Relaxed structures from a DFT study of these cases:
- the sublimation ZnCl2(s) → ZnCl2(g); framework structure, 2 formula units per primitive cell
- the sublimation 2 ZnCl2(s) → Zn2Cl4(g); framework structure, 2 formula units per primitive cell
- gaseous ZnCl2 in the saturated vapor over solid ZnCl2; framework structure, 2 formula units per primitive cell
- gaseous Zn2Cl4 in the saturated vapor over solid ZnCl2; framework structure, 2 formula units per primitive cell
- gaseous Zn2Cl4, the dimer of ZnCl2; 2 formula units per primitive cell

They can include metastable forms, forms that only their symmetry keeps from distorting, and reference structures, such as a clean host or a free molecule. Many lattices were held, and may come from another functional.

The crystal (ZnCl2), relaxed in rev-vdW-DF2 with the lattice free:
{"group": "I-42d", "cell": {"a": 5.347, "c": 10.329}, "sites": [["Cl", "8d", 0.2492, 0.75, 0.625], ["Zn", "4a", 0, 0, 0]]}
